Relaxed structures: P42/mnm RuO2(100) on Pnma NiSi(001)

6 cells of RuO2(100) on 5 of NiSi(001), with [001] along [1-10]; the film is strained by +4.0% and −2.0% in the plane and −2.5% along its normal. The learned potential PET-MAD placed the film on the substrate, for up to three pairs of terminations. DFT then relaxed up to 6 Å on each side of the interface, with the rest of the substrate held and the rest of the film rigid, and the same atoms of each slab alone.

The interface (50 Ni, 72 O, 36 Ru and 50 Si atoms), relaxed in r2SCAN+rVV10:
208
Lattice="3.3285 5.109 0 -13.314 5.109 0 0 0 40.32" pbc="T T F"
Si -0.831 0.936 6.941
Si -10.816 6.045 6.941
Si -7.488 6.045 6.941
Si -4.159 6.045 6.941
Si -0.831 6.045 6.941
Ni -5.825 2.421 7.358
Ni -2.497 2.422 7.358
Ni 0.832 2.422 7.358
Ni -9.154 7.531 7.358
Ni -5.825 7.53 7.358
Ni -12.481 5.022 8.02
Ni -9.153 5.022 8.02
Ni -5.824 5.022 8.02
Ni -2.496 5.022 8.02
Ni 0.833 5.022 8.02
Si -7.489 3.463 8.495
Si -4.161 3.463 8.495
Si -0.832 3.463 8.495
Si -10.818 8.572 8.495
Si -7.489 8.572 8.495
Si -2.496 1.612 9.512
Si 0.832 1.612 9.512
Si -9.153 6.721 9.512
Si -5.825 6.721 9.512
Si -2.496 6.721 9.512
Ni -10.818 5.133 10.068
Ni -7.489 5.133 10.068
Ni -4.161 5.133 10.068
Ni -0.833 5.133 10.068
Ni 2.496 5.133 10.068
Ni -4.161 2.599 10.728
Ni -0.832 2.599 10.728
Ni -10.818 7.708 10.728
Ni -7.489 7.708 10.728
Ni -4.161 7.708 10.728
Si -9.153 4.193 11.325
Si -5.824 4.193 11.325
Si -2.496 4.193 11.325
Si 0.833 4.193 11.325
Si -9.153 9.302 11.325
Si -0.832 0.914 12.239
Si -10.818 6.023 12.239
Si -7.489 6.023 12.239
Si -4.161 6.023 12.239
Si -0.832 6.023 12.239
Ni -5.825 2.513 12.828
Ni -2.496 2.513 12.828
Ni 0.832 2.513 12.828
Ni -9.153 7.622 12.828
Ni -5.825 7.622 12.828
Ni -12.482 5.068 13.511
Ni -9.153 5.068 13.511
Ni -5.825 5.068 13.511
Ni -2.496 5.068 13.511
Ni 0.832 5.068 13.511
Si -7.489 3.469 14.099
Si -4.161 3.469 14.099
Si -0.832 3.469 14.099
Si -10.818 8.578 14.099
Si -7.489 8.578 14.099
Si 0.82 1.631 15.017
Si -9.17 6.736 14.994
Si -2.481 6.735 15.023
Si -2.506 1.639 15.051
Si -5.795 6.742 15.063
Ni -10.797 5.123 15.539
Ni -4.156 5.134 15.647
Ni -0.832 5.13 15.638
Ni -7.471 5.153 15.638
Ni 2.486 5.166 15.619
Ni -7.549 7.676 16.246
Ni -10.827 7.751 16.219
Ni -4.18 2.604 16.331
Ni -0.81 2.572 16.319
Ni -4.072 7.698 16.326
Si -9.134 4.049 16.882
Si 0.857 4.241 16.95
Si -9.165 9.261 16.857
Si -2.492 4.129 16.953
Si -5.824 4.211 17.027
Si -10.83 6.033 17.606
Si -7.691 6.028 17.84
Si -0.675 0.898 17.933
Si -4.144 5.998 17.884
Si -0.868 6.066 17.853
Ni 1.018 2.492 18.287
Ni -2.453 2.445 18.525
Ni -5.89 2.508 18.53
Ni -9.436 7.621 18.471
Ni -5.196 7.81 18.708
Ni -12.135 4.908 18.945
Ni -9.448 5.021 18.907
Ni -2.427 4.999 19.005
Ni 0.772 5.122 19.041
Ni -6.01 5.215 19.035
Si -7.36 8.132 19.245
Si -0.704 3.369 19.465
O -5.16 2.531 20.403
Si -7.73 3.973 20.443
O -3.562 4.675 20.509
Si -10.051 9.07 20.472
O 0.133 2.445 20.603
O 1.865 4.856 20.625
O -9.046 4.966 20.795
O -7.517 7.567 20.786
Si -3.622 3.022 20.887
Ru -1.692 1.783 21.344
Ru -5.617 4.478 21.313
Ru -3.833 6.737 21.363
Ru -9.361 6.873 21.368
Ru -10.949 4.426 21.469
Ru 0.062 4.335 21.552
O -7.294 3.59 22.102
O -9.493 8.847 22.077
O -11.037 6.202 22.212
O -5.495 6.17 22.202
O -1.568 3.568 22.304
O 0.056 6.097 22.342
O -4.182 3.423 22.508
O -0.503 1.03 22.802
O -2.657 6.103 22.774
O 1.201 3.545 22.852
O -8.271 6.199 22.873
O -6.604 8.719 22.897
Ru 1.127 1.78 23.625
Ru -4.432 1.77 23.694
Ru -2.741 4.337 23.673
Ru -8.36 4.406 23.72
Ru 2.731 4.403 23.724
Ru -6.648 6.931 23.655
O -12.281 5.131 24.543
O -6.723 5.141 24.532
O -10.604 7.709 24.536
O -5.058 7.712 24.531
O -2.86 2.582 24.572
O -1.214 5.145 24.596
O -5.637 2.606 24.923
O -3.983 5.143 24.907
O -0.071 2.573 24.951
O -9.526 5.167 24.992
O 1.562 5.157 24.989
O -7.834 7.693 24.976
Ru -5.528 4.347 25.843
Ru -3.867 6.903 25.832
Ru -1.64 1.796 25.857
Ru -11.078 4.344 25.859
Ru 0.015 4.334 25.856
Ru -9.412 6.911 25.851
O -7.075 3.538 26.773
O -1.528 3.538 26.773
O -10.959 6.092 26.773
O -5.411 6.092 26.773
O 0.137 6.092 26.773
O -9.294 8.647 26.773
O -0.417 0.978 27.103
O -4.3 3.533 27.103
O 1.248 3.533 27.103
O -8.183 6.087 27.103
O -2.636 6.087 27.103
O -6.519 8.642 27.103
Ru -4.43 1.806 28.03
Ru 1.117 1.806 28.03
Ru -8.314 4.361 28.03
Ru -2.766 4.361 28.03
Ru 2.781 4.361 28.03
Ru -6.649 6.915 28.03
O -2.884 2.616 28.94
O -12.315 5.171 28.94
O -6.767 5.171 28.94
O -1.22 5.171 28.94
O -10.651 7.725 28.94
O -5.103 7.725 28.94
O -5.659 2.616 29.306
O -0.111 2.617 29.306
O -9.542 5.171 29.306
O -3.995 5.171 29.306
O 1.553 5.171 29.306
O -7.878 7.726 29.306
Ru -1.662 1.81 30.217
Ru -11.093 4.364 30.217
Ru -5.545 4.364 30.217
Ru 0.002 4.364 30.217
Ru -9.428 6.919 30.217
Ru -3.881 6.919 30.217
O -7.092 3.554 31.145
O -1.544 3.554 31.145
O -10.975 6.108 31.145
O -5.428 6.108 31.145
O 0.12 6.108 31.145
O -9.311 8.663 31.145
O -0.474 1.027 31.545
O -4.357 3.582 31.545
O 1.19 3.582 31.545
O -8.241 6.136 31.545
O -2.693 6.136 31.545
O -6.576 8.691 31.545
Ru -4.367 1.765 32.41
Ru -8.251 4.319 32.41
Ru -2.703 4.319 32.41
Ru -12.134 6.874 32.41
Ru -6.587 6.874 32.41
Ru -10.47 9.428 32.41
O -3.107 2.762 33.399
O -12.537 5.316 33.399
O -6.99 5.316 33.399
O -1.442 5.316 33.399
O -10.873 7.871 33.399
O -5.326 7.871 33.399

The strained slab of P42/mnm RuO2(100) alone (72 O and 36 Ru atoms), relaxed in r2SCAN+rVV10:
108
Lattice="3.3285 5.109 0 -13.314 5.109 0 0 0 25.92" pbc="T T F"
O -5.847 2.726 6.507
O -0.299 2.727 6.507
O -9.73 5.281 6.507
O -4.182 5.281 6.507
O 1.365 5.281 6.507
O -8.066 7.835 6.507
Ru -1.562 1.73 7.504
Ru -10.993 4.285 7.504
Ru -5.445 4.284 7.504
Ru 0.102 4.285 7.504
Ru -9.329 6.839 7.504
Ru -3.781 6.839 7.504
O -10.994 6.107 8.35
O -5.447 6.107 8.35
O -7.111 3.553 8.35
O -1.563 3.553 8.35
O 0.101 6.107 8.35
O -9.33 8.662 8.35
O -0.407 0.968 8.772
O -4.291 3.522 8.772
O 1.257 3.522 8.772
O -8.174 6.077 8.772
O -2.626 6.076 8.772
O -6.51 8.631 8.772
Ru -4.4 1.772 9.687
Ru 1.148 1.772 9.688
Ru -8.283 4.327 9.687
Ru -2.736 4.327 9.687
Ru 2.812 4.327 9.687
Ru -6.619 6.881 9.687
O -2.837 2.571 10.591
O -12.268 5.126 10.591
O -6.721 5.126 10.591
O -1.173 5.126 10.591
O -10.604 7.681 10.591
O -5.056 7.681 10.591
O -5.61 2.571 10.966
O -0.063 2.57 10.966
O -9.493 5.125 10.967
O -3.946 5.125 10.966
O 1.601 5.125 10.966
O -7.829 7.679 10.966
Ru -1.612 1.762 11.877
Ru -11.043 4.317 11.877
Ru -5.495 4.317 11.877
Ru 0.052 4.317 11.877
Ru -9.379 6.871 11.877
Ru -3.831 6.871 11.877
O -7.043 3.509 12.793
O -1.496 3.509 12.793
O -10.926 6.064 12.793
O -5.379 6.064 12.793
O 0.169 6.064 12.793
O -9.262 8.618 12.793
O -0.385 0.949 13.123
O -4.268 3.504 13.123
O 1.28 3.504 13.123
O -8.151 6.058 13.123
O -2.603 6.058 13.123
O -6.487 8.613 13.123
Ru -4.398 1.778 14.05
Ru 1.149 1.778 14.05
Ru -8.281 4.332 14.05
Ru -2.734 4.332 14.05
Ru 2.813 4.332 14.05
Ru -6.617 6.887 14.05
O -2.852 2.587 14.961
O -12.283 5.142 14.961
O -6.735 5.142 14.961
O -1.188 5.142 14.961
O -10.618 7.696 14.961
O -5.071 7.696 14.961
O -5.627 2.588 15.326
O -0.079 2.588 15.326
O -9.51 5.142 15.326
O -3.963 5.142 15.326
O 1.585 5.142 15.326
O -7.846 7.697 15.326
Ru -1.63 1.781 16.237
Ru -11.06 4.335 16.237
Ru -5.513 4.335 16.237
Ru 0.035 4.335 16.237
Ru -9.396 6.89 16.237
Ru -3.849 6.89 16.237
O -7.06 3.525 17.166
O -1.512 3.525 17.166
O -10.943 6.08 17.166
O -5.395 6.08 17.166
O 0.152 6.08 17.166
O -9.279 8.634 17.166
O -0.442 0.999 17.566
O -4.325 3.553 17.566
O 1.222 3.553 17.566
O -8.209 6.108 17.566
O -2.661 6.108 17.566
O -6.544 8.662 17.566
Ru -4.335 1.736 18.43
Ru -8.219 4.291 18.43
Ru -2.671 4.291 18.43
Ru -12.102 6.845 18.43
Ru -6.554 6.845 18.43
Ru -10.438 9.4 18.43
O -3.074 2.733 19.42
O -12.505 5.288 19.42
O -6.958 5.288 19.42
O -1.41 5.288 19.42
O -10.841 7.842 19.42
O -5.293 7.842 19.42
